Relaxed structures: amorphous Hf70La16Al14 oxide

A learned potential made each cell by melting and quenching, and DFT then relaxed it at 0 K.

A cell of the glass, with its volume free (Al5Hf24La5O63), relaxed in r2SCAN+rVV10:
97
Lattice="10.7497 0 0 0 10.7497 0 0 0 10.7497" pbc="T T T"
O 8.534 9.117 0.141
Hf 8.104 2.913 0.209
O 6.424 10.576 0.542
Hf 1.834 0.688 0.558
La 4.451 3.09 0.569
Al 0.819 4.157 0.618
O 2.481 5.068 0.644
O 6.842 6.852 0.629
O 0.254 7.331 0.572
O 2.356 9.366 0.624
Hf 8.981 7.272 0.741
O 9.767 4.002 0.851
O 6.864 4.163 1.261
Hf 8.919 10.599 1.547
O 0.174 10.671 1.485
O 8.555 1.824 1.922
O 4.957 9.041 1.857
Hf 0.919 8.722 2.001
O 2.664 1.554 2.147
O 2.349 7.372 2.325
O 5.536 1.963 2.433
Hf 6.567 5.856 2.395
O 8.682 6.129 2.421
Hf 5.932 0.036 2.543
O 1.072 4.112 2.5
O 9.587 8.643 2.46
Hf 2.741 5.501 2.61
O 4.639 6.417 2.814
O 3.93 3.876 2.891
O 7.72 10.31 3.225
La 9.323 3.604 3.291
Hf 3.769 8.39 3.398
Hf 2.226 2.726 3.605
O 1.945 9.453 3.606
O 6.993 4.316 3.917
O 4.586 10.197 3.933
Hf 5.401 3.087 4.149
Hf 9.021 7.405 4.074
O 7 6.956 4.248
O 0.481 2.09 4.272
O 0.266 7.174 4.335
O 2.215 5.082 4.741
O 6.194 1.43 4.947
O 3.644 2.211 4.937
O 9.132 5.5 5.075
O 3.597 7.747 5.243
O 5.066 4.868 5.611
Hf 4.47 0.425 5.665
O 9.049 2.475 5.8
Hf 7.035 5.526 5.821
Hf 0.404 5.679 5.815
O 9.042 8.44 5.845
La 1.202 9.009 5.832
La 7.869 0.063 5.951
Hf 0.222 1.981 6.266
Hf 3.549 6.054 6.33
O 5.761 9.735 6.445
O 2.81 10.507 6.523
O 10.43 0.032 6.586
O 0.637 3.948 6.807
O 1.626 6.921 6.802
O 7.115 3.893 6.984
O 1.914 1.949 7.422
O 4.803 1.282 7.473
Al 8.514 2.804 7.527
O 9.965 6.049 7.482
O 7.204 6.757 7.48
O 4.701 7.119 7.673
Al 5.055 8.839 7.746
O 7.353 1.507 7.808
Hf 8.998 7.844 7.795
O 2.894 5.169 8.072
O 10.064 1.996 8.159
Hf 5.795 2.866 8.294
O 8.332 9.767 8.276
Hf 3.119 0.689 8.438
O 0.004 8.723 8.373
Hf 1.86 3.594 8.593
Hf 10.154 0.033 8.684
O 3.656 9.436 8.692
O 3.709 2.786 9.046
Al 9.665 5.194 9.004
O 8.603 3.811 9.09
O 5.582 4.731 9.305
O 6.105 8.973 9.262
O 1.261 0.244 9.385
Hf 5.983 6.588 9.418
La 2.019 7.096 9.539
O 0.541 4.922 9.636
O 8.778 6.613 9.606
Al 7.443 10.151 9.833
O 6.331 2.315 10.109
O 8.782 0.739 10.28
O 4.279 7.344 10.314
O 3.764 0.608 10.508
O 1.491 2.656 10.598
Hf 4.514 9.369 10.692

A cell of the glass, with its volume free (Al4Hf24La6O63), relaxed in r2SCAN+rVV10:
97
Lattice="10.7974 0 0 0 10.7974 0 0 0 10.7974" pbc="T T T"
Hf 0.547 10.751 0.12
O 1.99 9.429 0.313
La 4.486 9.359 0.345
O 6.458 0.282 0.625
O 5.404 3.246 0.607
Hf 1.867 7.44 0.647
O 9.387 10.54 0.648
Hf 7.498 6.581 0.67
O 1.913 5.304 0.82
O 6.828 8.456 1.161
O 3.863 1.049 1.357
Hf 10.543 5.236 1.504
O 0.813 1.184 1.694
La 4.323 5.132 1.681
O 3.733 7.518 1.695
La 8.936 1.677 2.068
O 9.023 6.424 2.08
O 9.341 3.885 2.417
O 6.535 5.916 2.448
Hf 5.619 0.719 2.525
O 1.372 7.93 2.575
O 2.927 3.502 2.661
O 4.84 9.713 2.78
Hf 2.436 1.503 2.86
O 6.866 3.083 3.289
O 0.566 5.359 3.313
O 7.338 0.3 3.425
La 6.894 8.33 3.545
Hf 3.227 8.418 3.525
O 9.106 9.155 3.499
Hf 7.968 4.868 3.58
O 2.383 10.451 3.817
O 4.442 1.623 3.875
O 3.314 6.045 3.937
O 9.685 1.486 4.188
Hf 2.07 4.418 4.239
La 10.577 7.658 4.284
O 1.371 2.434 4.43
O 4.861 7.853 4.683
Hf 5.519 3.034 4.816
O 8.368 6.563 4.804
Hf 8.81 10.583 4.922
O 6.331 4.971 5.153
O 2.112 8.33 5.286
O 8.884 4.148 5.401
O 3.845 4.055 5.461
Hf 4.642 6.091 5.569
O 7.331 9.397 5.649
O 10.498 9.688 5.638
Hf 10.395 2.746 5.654
Hf 1.581 10.509 5.73
O 0.93 4.49 5.998
O 5.997 2.325 6.478
O 3.155 0.954 6.565
O 0.461 1.101 6.632
O 8.593 1.1 6.623
Hf 8.011 5.691 6.671
O 3.293 6.295 7.049
Al 2.431 7.91 7.015
O 6.179 6.751 7.069
O 5.786 10.633 7.443
Al 0.707 5.391 7.488
O 0.851 7.159 7.521
O 8.551 7.624 7.476
O 4.226 8.485 7.466
Hf 6.804 8.803 7.466
O 2.003 9.599 7.494
O 10.2 2.937 7.67
La 3.294 3.156 7.71
Hf 6.971 1.377 7.91
Hf 3.843 10.457 7.865
O 9.785 5.514 8.045
O 7.531 4.172 8.088
Hf 10.003 0.722 8.193
O 4.795 4.781 8.489
O 7.956 10.261 8.624
O 1.611 4.568 8.692
Hf 4.692 6.82 8.741
Hf 10.077 7.698 8.866
O 5.5 2.236 9.11
O 10.494 9.638 9.113
Hf 9.337 3.784 9.2
O 8.492 1.914 9.336
O 5.944 8.508 9.374
O 0.544 1.316 9.545
O 3.833 0.385 9.665
Hf 6.218 4.1 9.729
O 3.212 7.373 9.885
O 2.996 2.984 10.196
O 8.506 7.805 10.179
Al 1.656 4.049 10.35
O 5.726 5.999 10.502
Al 4.341 1.911 10.609
O 8.063 4.747 10.619
O 0.086 6.856 10.618
Hf 7.781 9.712 10.61
O 10.718 3.835 10.764

A cell of the glass, with its volume free (Al5Hf24La5O63), relaxed in r2SCAN+rVV10:
97
Lattice="10.7611 0 0 0 10.7611 0 0 0 10.7611" pbc="T T T"
Hf 6.492 5.988 0.048
Hf 0.803 1.666 0.29
Hf 3.206 4.442 0.357
O 8.344 6.73 0.428
O 0.311 6.125 0.515
La 4.929 0.61 0.628
O 7.089 2.105 0.599
O 4.713 5.696 1.053
O 1.41 8.678 1.488
O 8.315 9.609 1.461
Hf 8.42 0.908 1.728
O 4.586 2.655 1.699
O 10.518 0.384 1.835
La 9.498 5.085 1.94
O 7.008 5.016 1.961
Hf 10.253 9.12 2.068
O 1.552 1.956 2.194
O 2.662 4.36 2.341
O 4.406 8.074 2.262
O 3.57 0.134 2.489
O 6.529 0.827 2.613
Hf 6.457 3.117 2.559
O 8.573 2.702 2.722
Hf 2.889 9.054 2.853
Hf 5.213 6.337 2.994
Hf 3.243 2.33 3.2
Al 0.695 0.902 3.388
O 9.568 7.542 3.395
O 5.099 4.321 3.653
O 0.254 5.235 3.829
O 6.674 7.409 3.815
O 8.775 0.075 3.928
O 1.644 7.463 3.882
O 0.463 9.9 3.887
Hf 2.302 5.317 4.041
O 10.575 2.095 4.271
La 6.416 10.076 4.406
O 3.895 6.474 4.468
O 2.105 1.046 4.561
O 6.916 2.971 4.581
Al 0.054 6.818 4.569
Al 8.193 7.372 4.561
O 4.648 1.645 4.714
O 3.542 9.277 4.769
Hf 8.673 2.032 4.918
O 2.87 3.573 4.887
Hf 5.157 3.514 5.551
O 8.233 8.75 5.614
Hf 9.871 9.946 5.568
O 8.962 6.226 5.679
Hf 3.48 0.327 5.848
O 0.105 8.078 5.871
Hf 2.324 8.059 5.858
O 1.62 5.996 6.023
O 7.554 0.656 6.117
O 9.34 3.461 6.12
La 0.952 2.716 6.266
O 10.078 0.925 6.579
O 5.289 10.194 6.566
O 6.682 4.642 6.704
Al 8.434 4.779 6.717
O 2.198 9.776 6.94
O 4.068 4.519 7.049
O 2.806 1.463 7.326
O 5.498 2.368 7.308
O 3.477 7.361 7.296
Hf 9.519 7.408 7.505
O 9.79 9.454 7.713
Hf 6.416 0.7 7.785
Hf 2.631 5.593 7.793
O 1.16 4.223 8.068
O 9.289 5.379 8.145
O 8.027 2.03 8.502
Hf 5.583 4.116 8.479
O 7.859 7.698 8.524
La 5.164 8.33 8.545
Hf 9.467 0.489 8.57
O 0.417 7.008 8.648
Hf 2.576 0.068 8.823
O 4.731 0.05 9.045
O 0.642 0.817 9.088
O 5.31 6.033 9.081
O 7.597 10.316 9.18
Hf 0.054 4.987 9.569
O 2.682 8.923 9.577
O 4.238 3.431 9.801
O 7.058 4.259 9.84
O 2.465 5.922 9.862
Al 8.169 2.825 10.116
Hf 1.25 7.767 10.383
Hf 8.121 8.586 10.364
O 9.407 1.342 10.595
O 9.504 3.894 10.631
O 2.606 0.869 10.685
O 1.35 3.533 10.667
O 6.168 8.097 10.652
O 10.219 8.814 10.676

A cell of the glass, with its volume free (Al5Hf24La5O63), relaxed in r2SCAN+rVV10:
97
Lattice="10.7782 0 0 0 10.7782 0 0 0 10.7782" pbc="T T T"
O 0.82 5.864 0.074
O 10.121 0.199 0.19
La 3.239 0.284 0.428
O 4.812 9.313 0.471
Hf 10.663 2.251 0.726
O 9.748 4.133 0.803
O 3.23 4.805 0.783
O 9.774 8.4 0.793
Hf 6.171 2.709 0.998
O 8.078 1.725 1.124
Hf 6.61 9.923 1.111
Al 2.224 6.285 1.208
O 4.064 2.516 1.288
Hf 10.032 6.337 1.265
O 6.37 4.767 1.461
O 1.582 9.916 1.464
Hf 5.522 6.605 1.69
O 3.666 7.22 2.106
O 0.922 7.377 2.094
Hf 10.366 9.918 2.06
O 5.971 0.631 2.254
O 1.241 2.914 2.281
Al 2.855 3.778 2.266
O 6.546 8.269 2.306
O 8.332 10.097 2.503
O 10.156 1.205 2.609
O 2.057 5.322 2.854
O 9.071 5.776 2.923
Hf 2.317 8.554 2.911
O 6.57 2.859 3.006
Hf 7.978 1.186 3.196
Hf 7.498 4.67 3.453
O 6.298 6.285 3.618
O 3.163 10.331 3.652
Hf 0.067 2.766 3.914
O 3.541 3.61 3.888
O 0.547 9.432 3.868
O 8.826 2.987 4.018
La 4.628 1.556 4.108
Al 6.848 7.921 4.084
Hf 2.497 5.287 4.818
O 2.452 7.63 4.761
O 6.718 1.055 4.894
O 0.613 4.325 5.031
O 0.832 1.437 5.099
O 8.26 8.214 5.096
O 5.614 8.683 5.139
Hf 1.818 10.47 5.2
O 7.193 4.444 5.44
O 8.961 0.787 5.531
O 4.295 6.017 5.451
Hf 7.707 2.56 6.016
O 3.245 1.047 6.128
Hf 4.043 7.873 6.131
La 10.361 7.871 6.186
O 2.836 3.986 6.449
O 0.365 10.023 6.544
O 2.998 9.496 6.59
La 7.239 9.878 6.639
O 5.689 2.764 6.72
O 1.15 6.161 6.739
O 9.573 3.078 6.761
Hf 10.312 1.067 6.971
Al 2.764 2.404 7.092
Hf 0.531 4.196 7.136
La 5.338 4.968 7.158
O 1.103 2.229 7.575
O 5.391 0.051 7.691
Al 3.65 10.751 7.68
O 7.608 1.477 7.886
O 5.762 7.877 7.925
O 3.377 7.05 7.979
O 8.656 8.272 8.121
O 7.409 5.335 8.369
O 9.541 0.031 8.498
O 10.266 5.228 8.497
O 3.538 1.703 8.574
Hf 5.699 1.93 8.58
O 0.426 8.149 8.732
O 1.994 4.475 8.788
Hf 1.513 6.499 8.94
Hf 7.328 7.115 9.101
O 3.271 9.874 9.173
O 4.862 3.719 9.277
Hf 4.277 8.166 9.532
O 9.779 2.501 9.633
Hf 8.861 4.385 9.693
Hf 9.807 9.188 9.671
Hf 8.297 1.108 9.878
O 7.249 3.054 9.908
Hf 3.049 3.481 10.068
O 7.768 9.774 10.201
O 5.992 0.979 10.416
O 2.805 7.213 10.441
O 8.609 6.317 10.524
O 5.821 7.058 10.498
O 1.672 2.099 10.63

A cell of the glass, with its volume free (Al5Hf24La7O66), relaxed in r2SCAN+rVV10:
102
Lattice="11.0648 0 0 0 11.0648 0 0 0 11.0648" pbc="T T T"
Al 2.863 5.639 0.148
O 8.957 8.468 0.2
O 3.673 9.094 0.225
Hf 6.439 1.688 0.273
O 10.274 2.977 0.331
O 2.856 1.259 0.525
O 1.148 5.884 0.51
Hf 8.736 10.417 0.645
Hf 10.587 7.222 0.667
Hf 0.774 1.549 0.815
O 4.644 2.987 0.752
O 7.179 3.398 1.154
La 5.589 8.041 1.189
O 7.122 6.072 1.277
O 5.26 0.426 1.358
O 3.888 5.8 1.526
O 1.243 10.689 1.46
Hf 5.561 4.699 1.559
Hf 3.287 10.474 1.557
O 7.769 0.826 1.655
O 1.769 3.274 1.695
O 9.659 5.515 2.025
O 7.349 9.366 2.293
O 9.739 10.065 2.379
Hf 3.44 2.538 2.483
O 0.187 7.631 2.524
O 11.003 1.478 2.626
La 8.984 2.641 2.606
O 4.771 9.539 2.876
O 2.465 9.101 2.982
La 0.876 5.253 3.126
Hf 8.011 5.949 3.116
Hf 0.518 9.559 3.064
Hf 6.276 10.958 3.091
O 3.415 0.725 3.26
O 4.965 3.661 3.278
O 5.905 6.411 3.422
Al 8.714 9.239 3.579
O 6.873 1.658 3.907
O 7.827 4.184 4.022
O 8.702 7.525 4.051
O 2.264 3.002 4.232
O 10.688 3.611 4.293
Hf 0.621 1.669 4.494
O 1.302 10.81 4.524
Hf 3.294 10.065 4.581
O 10.228 9.271 4.736
O 7.734 10.145 4.781
Hf 6.241 3.166 4.982
O 5.215 10.752 4.999
O 3.162 5.398 5.061
O 9.873 1.136 5.227
Hf 4.854 6.523 5.169
O 0.523 6.842 5.296
O 3.53 8.173 5.442
Al 9.908 7.441 5.513
O 4.49 2.536 5.812
O 6.159 5.106 5.869
O 8.995 5.869 6.034
Hf 2.688 3.525 6.13
O 6.433 7.708 6.187
Hf 6.416 9.734 6.216
La 9.486 3.364 6.335
O 3.003 0.063 6.404
Hf 9.634 10.485 6.385
O 1.078 2.267 6.477
Hf 2.16 6.817 6.479
Al 7.375 6.172 6.597
O 7.175 2.49 6.732
Al 4.33 1.111 6.848
O 9.381 8.383 6.925
O 1.67 4.928 7.142
O 4.194 6.401 7.291
O 0.191 10.489 7.43
O 5.587 0.117 7.499
O 7.851 10.282 7.519
Hf 1.639 0.621 7.882
O 9.27 1.198 7.886
O 3.286 2.16 7.956
O 1.561 7.524 8.204
O 7.231 6.061 8.341
Hf 7.201 1.095 8.351
O 9.975 3.825 8.615
La 8.357 8.204 9.021
Hf 5.21 6.405 9.056
O 2.57 10.48 9.116
La 0.672 5.165 9.213
O 5.413 1.818 9.561
O 1.068 1.859 9.571
Hf 9.989 2.024 9.596
O 6.089 7.996 9.801
Hf 2.309 8.638 9.782
O 7.932 2.404 9.854
Hf 3.515 2.412 10.036
O 9.816 6.327 10.008
O 3.427 6.845 10.038
O 2.807 4.24 10.107
O 7.4 10.986 10.217
La 8.122 4.747 10.377
O 5.653 5.062 10.449
O 0.666 8.508 10.764
O 10.218 0.408 10.901

A cell of the glass, with its volume free (Al5Hf25La5O65), relaxed in r2SCAN+rVV10:
100
Lattice="10.794 0 0 0 10.794 0 0 0 10.794" pbc="T T T"
La 8.883 4.596 0.208
O 3.39 2.855 0.342
O 6.364 8.475 0.312
O 4.118 0.039 0.427
Hf 1.765 4.48 0.426
O 3.613 5.438 0.386
Hf 2.058 9.831 0.419
O 7.339 0.465 0.487
Al 5.867 10.237 0.484
O 0.286 0.18 0.642
O 0.1 5.774 0.666
O 0.122 8.412 0.721
O 3.61 8.137 0.787
Hf 5.151 4.159 0.875
O 0.125 3.12 1.057
La 9.148 10.203 1.56
O 7.242 3.739 1.761
O 5.681 5.887 1.993
O 8.751 6.115 2.003
Hf 5.254 7.859 2.061
Hf 10.541 7.102 2.246
O 2.354 9.996 2.341
O 5.676 9.918 2.366
O 1.756 4.235 2.486
La 3.911 1.194 2.638
O 9.372 1.481 2.602
O 4.654 3.367 2.624
O 1.829 7.074 2.673
O 9.321 8.486 3.12
Hf 0.279 2.806 3.157
Hf 7.294 5.539 3.184
O 1.755 1.497 3.307
Hf 7.756 2.377 3.292
Al 2.493 8.592 3.325
O 6.742 7.612 3.572
O 9.248 3.956 3.655
O 4.156 8.268 3.744
O 6.3 1.123 3.89
Hf 2.028 5.522 3.99
Al 4.776 3.876 4.323
O 6.579 3.874 4.298
O 3.994 5.398 4.261
O 0.049 6.409 4.34
O 1.166 9.005 4.407
Al 8.28 8.037 4.545
Hf 5.662 9.971 4.547
O 3.6 10.777 4.827
Hf 1.391 0.213 4.877
O 10.676 1.645 4.85
O 0.888 4.084 4.891
O 8.196 6.157 4.926
O 4.269 2.427 5.156
Hf 9.767 4.922 5.321
O 7.6 9.587 5.267
O 8.189 2.209 5.397
O 2.225 6.366 5.9
O 9.474 8.066 5.936
Hf 6.314 2.448 6.04
Hf 0.694 7.749 6.063
O 5.242 8.786 6.13
La 4.644 6.628 6.21
O 5.381 4.316 6.349
Al 3.778 1.188 6.449
O 10.591 10.515 6.356
O 5.592 0.559 6.455
O 1.978 1.153 6.569
Hf 9.791 1.756 6.636
O 1.993 8.992 6.835
O 10.062 3.745 6.943
Hf 8.85 9.553 7.126
La 1.658 4.54 7.576
O 0.15 6.453 7.599
O 8.297 0.658 7.751
O 6.53 6.108 7.8
O 4.134 2.516 7.906
O 7.017 2.941 7.889
Hf 5.329 9.708 7.87
Hf 1.384 10.43 8.022
O 3.587 10.751 8.027
O 7.288 8.91 8.263
O 0.014 1.233 8.358
Hf 5.577 4.377 8.389
O 3.848 5.506 8.353
O 10.358 9.088 8.515
O 4.834 8.001 8.834
O 5.77 0.221 9.41
Hf 7.369 1.546 9.396
Hf 6.932 7.22 9.402
O 1.949 8.623 9.538
O 1.268 3.425 9.558
O 1.64 6.024 9.632
Hf 0.044 7.367 9.56
Hf 3.972 1.5 9.665
O 2.037 0.663 9.835
O 8.875 6.805 9.769
Hf 3.374 7.031 9.867
O 9.032 2.358 10.09
O 5.749 2.806 10.114
O 6.321 5.355 10.213
Hf 0.222 1.815 10.257
